Relaxed structures: I41/amd Sn(100) on Fd-3m LiZn(110)

4 cells of Sn(100) on 3 of LiZn(110), with [010] along [001]; the film is strained by +4.1% and +1.2% in the plane and −3.1% along its normal. The learned potential PET-MAD placed the film on the substrate, for up to three pairs of terminations. DFT then relaxed up to 6 Å on each side of the interface, with the rest of the substrate held and the rest of the film rigid, and the same atoms of each slab alone.

The interface (Li36Sn32Zn36), relaxed in r2SCAN+rVV10:
104
Lattice="0 6.0764 0 -12.89 0 0 0 0 34.56" pbc="T T F"
Li -10.741 2.916 6.556
Li -6.444 2.916 6.556
Li -2.147 2.916 6.556
Li -12.887 4.678 6.561
Li -8.591 4.678 6.561
Li -4.294 4.678 6.561
Zn -10.74 0.119 6.834
Zn -6.444 0.119 6.834
Zn -2.147 0.119 6.834
Zn -8.592 1.4 6.839
Zn -4.295 1.4 6.839
Zn 0.001 1.4 6.839
Zn -8.594 3.077 8.74
Zn -4.297 3.077 8.74
Zn 0 3.077 8.74
Zn -10.741 4.522 8.738
Zn -6.445 4.522 8.738
Zn -2.148 4.522 8.738
Li -10.74 1.594 8.906
Li -6.443 1.594 8.906
Li -2.147 1.594 8.906
Li -12.888 6.001 8.911
Li -8.592 6.001 8.911
Li -4.295 6.001 8.911
Zn -8.593 1.546 10.906
Zn -4.296 1.546 10.906
Zn 0.001 1.546 10.906
Li -10.74 3.075 10.933
Li -6.443 3.075 10.933
Li -2.146 3.075 10.933
Li -12.888 4.521 10.936
Li -8.591 4.521 10.936
Li -4.295 4.521 10.936
Zn -10.74 6.05 10.905
Zn -6.443 6.05 10.905
Zn -2.147 6.05 10.905
Li -4.3 0.003 13.038
Li -10.736 1.512 13.019
Li -6.447 1.513 13.009
Li -2.143 1.499 12.967
Zn -8.588 3.057 13.046
Zn -2.147 4.554 13.044
Li -8.589 6.066 12.996
Li -12.882 0 13.08
Zn -12.887 3.064 13.106
Zn -4.294 3.052 13.076
Zn -10.743 4.55 13.071
Zn -6.438 4.546 13.069
Li -2.144 2.951 15.009
Zn -2.139 0.025 15.134
Zn -8.597 1.482 15.12
Li -10.728 2.998 15.136
Li -6.444 2.979 15.139
Li -8.58 4.582 15.12
Zn -10.725 0.008 15.188
Zn -6.447 0.021 15.181
Zn -4.298 1.453 15.239
Li -4.283 4.588 15.199
Zn -12.873 1.449 15.302
Li -12.884 4.591 15.303
Zn -2.139 4.425 17.04
Li -2.174 1.588 17.2
Zn -8.547 3.041 17.162
Zn -10.684 4.487 17.238
Zn -6.461 4.505 17.196
Li -8.568 6.062 17.235
Li -10.678 1.526 17.295
Zn -4.329 3.084 17.306
Li -6.423 1.502 17.366
Zn -12.848 3.047 17.442
Li -4.215 5.982 17.532
Li -0.054 6.05 17.75
Sn -8.347 1.567 19.613
Sn -8.493 4.578 19.604
Sn -2.037 4.636 19.733
Sn -4.918 1.608 19.8
Sn -5.304 4.618 19.789
Sn -11.485 1.577 19.941
Sn -1.768 1.634 19.922
Sn -11.683 4.581 19.897
Sn -6.854 1.583 22.387
Sn -9.855 4.615 22.548
Sn -9.972 1.582 22.618
Sn -3.586 1.598 22.582
Sn -0.357 1.589 22.612
Sn -6.737 4.615 22.556
Sn -3.455 4.631 22.602
Sn -0.302 4.622 22.643
Sn -11.475 1.596 25.384
Sn -8.252 1.596 25.384
Sn -5.03 1.596 25.384
Sn -1.808 1.596 25.384
Sn -11.685 4.63 25.386
Sn -8.462 4.63 25.386
Sn -5.24 4.63 25.386
Sn -2.017 4.63 25.386
Sn -9.969 1.603 28.062
Sn -6.747 1.603 28.062
Sn -3.524 1.603 28.062
Sn -0.302 1.603 28.062
Sn -9.967 4.643 28.068
Sn -6.745 4.643 28.068
Sn -3.522 4.643 28.068
Sn -0.3 4.643 28.068

The strained slab of I41/amd Sn(100) alone (Sn32), relaxed in r2SCAN+rVV10:
32
Lattice="0 6.0764 0 -12.89 0 0 0 0 21.6" pbc="T T F"
Sn -11.58 1.563 6.723
Sn -8.346 1.564 6.719
Sn -5.136 1.563 6.721
Sn -1.903 1.564 6.719
Sn -11.583 4.601 6.72
Sn -8.373 4.602 6.722
Sn -5.141 4.601 6.722
Sn -1.929 4.602 6.724
Sn -9.982 1.556 9.392
Sn -6.762 1.557 9.394
Sn -3.537 1.557 9.392
Sn -0.317 1.557 9.395
Sn -9.956 4.595 9.396
Sn -6.732 4.595 9.394
Sn -3.51 4.596 9.398
Sn -0.286 4.595 9.394
Sn -11.472 1.555 12.252
Sn -8.249 1.555 12.252
Sn -5.027 1.555 12.252
Sn -1.804 1.555 12.252
Sn -11.682 4.588 12.253
Sn -8.459 4.588 12.253
Sn -5.237 4.588 12.253
Sn -2.014 4.588 12.253
Sn -9.966 1.562 14.93
Sn -6.744 1.562 14.93
Sn -3.521 1.562 14.93
Sn -0.299 1.562 14.93
Sn -9.964 4.602 14.936
Sn -6.742 4.602 14.936
Sn -3.519 4.602 14.936
Sn -0.297 4.602 14.936
